Relaxed point defects in ZrSi2 (P6422)

Each is one defect in a periodic cell, named by the atoms that it adds and removes. Nearby atoms may have rearranged, and its site needn't be the most stable one. Unless it was free, the lattice is the bulk crystal's, which may come from another functional.

One Zr vacancy (Si48Zr23), relaxed in r2SCAN:
71
Lattice="5.0028 8.6651 0 5.0028 -8.6651 0 0 0 -13.8033" pbc="T T T"
Si 4.997 1.341 -13.794
Zr 5.003 4.333 -13.802
Si 5.009 7.324 -13.794
Zr 3.798 -6.506 -11.508
Si 6.329 -5.009 -11.502
Si 3.677 -3.656 -11.502
Zr 6.208 -2.159 -11.508
Si 8.845 -0.674 -11.507
Si 3.766 -0.579 -11.529
Si 1.237 0.579 -11.529
Si 6.163 0.674 -11.507
Zr 3.756 2.194 -11.499
Si 6.346 3.637 -11.492
Si 3.66 5.028 -11.492
Zr 6.249 6.471 -11.499
Si 3.675 -5.022 -9.2
Si 6.331 -3.643 -9.2
Zr 3.743 -2.16 -9.209
Si 1.165 -0.686 -9.192
Si 6.173 -0.683 -9.207
Si 3.837 0.686 -9.192
Si 8.835 0.683 -9.207
Zr 1.26 2.16 -9.209
Zr 6.252 2.164 -9.206
Si 3.683 3.657 -9.203
Si 6.323 5.008 -9.203
Zr 3.753 6.501 -9.206
Si 4.998 -7.294 -6.908
Zr 5.003 -4.333 -6.908
Si 2.501 -2.972 -6.902
Si 7.504 -2.967 -6.902
Si 5.007 -1.371 -6.908
Zr 2.501 0 -6.902
Zr 7.504 0 -6.902
Si 5.007 1.371 -6.895
Si 2.501 2.972 -6.902
Si 7.504 2.967 -6.902
Zr 5.003 4.333 -6.896
Si 4.998 7.294 -6.895
Zr 3.753 -6.501 -4.597
Si 6.323 -5.008 -4.6
Si 3.683 -3.657 -4.6
Zr 1.26 -2.16 -4.595
Zr 6.252 -2.164 -4.597
Si 3.837 -0.686 -4.611
Si 8.835 -0.683 -4.597
Si 1.165 0.686 -4.611
Si 6.173 0.683 -4.597
Zr 3.743 2.16 -4.595
Si 6.331 3.643 -4.603
Si 3.675 5.022 -4.603
Zr 6.249 -6.471 -2.304
Si 3.66 -5.028 -2.312
Si 6.346 -3.637 -2.312
Zr 3.756 -2.194 -2.304
Si 6.163 -0.674 -2.296
Si 1.237 -0.579 -2.275
Si 3.766 0.579 -2.275
Si 8.845 0.674 -2.296
Zr 6.208 2.159 -2.295
Si 3.677 3.656 -2.301
Si 6.329 5.009 -2.301
Zr 3.798 6.506 -2.295
Si 5.009 -7.324 -0.009
Zr 5.003 -4.333 -0.001
Si 2.501 -3.167 0
Si 7.504 -2.938 0
Si 4.997 -1.341 -0.009
Zr 7.504 0 0
Si 7.504 2.938 0
Si 2.501 3.167 0

One Si vacancy (Si47Zr24), relaxed in r2SCAN:
71
Lattice="5.0028 8.6651 0 5.0028 -8.6651 0 0 0 -13.8033" pbc="T T T"
Si 7.51 -2.99 -13.795
Zr 2.419 0.024 -13.768
Si 2.429 2.949 -13.774
Zr 3.857 -6.512 -11.533
Si 6.358 -4.98 -11.479
Si 3.678 -3.668 -11.497
Zr 1.272 -2.163 -11.506
Zr 6.243 -2.167 -11.51
Si 3.855 -0.665 -11.521
Si 8.762 -0.675 -11.503
Si 6.208 0.673 -11.523
Zr 3.8 2.186 -11.493
Si 6.402 3.636 -11.511
Si 3.668 5.028 -11.526
Si 1.429 0.603 -11.266
Zr 6.256 -6.476 -9.17
Si 3.688 -5.018 -9.225
Si 6.345 -3.628 -9.197
Zr 3.776 -2.165 -9.202
Si 1.215 -0.706 -9.163
Si 6.209 -0.683 -9.218
Si 3.82 0.693 -9.181
Si 8.827 0.712 -9.215
Zr 6.255 2.169 -9.216
Si 3.679 3.653 -9.18
Si 6.353 5.023 -9.192
Zr 3.779 6.513 -9.222
Si 5.003 -7.321 -6.902
Zr 5.003 -4.324 -6.902
Si 2.5 -2.963 -6.9
Si 7.505 -2.963 -6.903
Si 5.003 -1.354 -6.902
Zr 2.502 0.014 -6.881
Zr 7.503 0.014 -6.922
Si 5.003 1.389 -6.902
Si 2.516 2.998 -6.889
Si 7.489 2.998 -6.915
Zr 5.003 4.355 -6.902
Si 5.003 7.32 -6.902
Zr 3.75 -6.476 -4.633
Si 6.318 -5.018 -4.578
Si 3.661 -3.628 -4.607
Zr 6.229 -2.165 -4.601
Si 3.797 -0.683 -4.585
Si 8.791 -0.706 -4.64
Si 1.178 0.712 -4.588
Si 6.185 0.693 -4.622
Zr 3.751 2.169 -4.587
Si 6.326 3.653 -4.624
Si 3.653 5.023 -4.611
Zr 6.227 6.513 -4.581
Si 8.577 0.603 -2.537
Zr 6.149 -6.512 -2.27
Si 3.648 -4.98 -2.324
Si 6.327 -3.668 -2.306
Zr 3.763 -2.167 -2.293
Zr 8.734 -2.163 -2.297
Si 1.243 -0.675 -2.3
Si 6.15 -0.665 -2.283
Si 3.798 0.673 -2.28
Zr 6.205 2.186 -2.31
Si 3.604 3.636 -2.292
Si 6.338 5.028 -2.278
Zr 5.003 -4.319 0
Si 2.496 -2.99 -0.008
Si 5.003 -1.349 0
Zr 7.587 0.024 -0.036
Si 5.003 1.291 0
Si 7.577 2.949 -0.029
Zr 5.003 4.217 0
Si 5.003 7.007 0
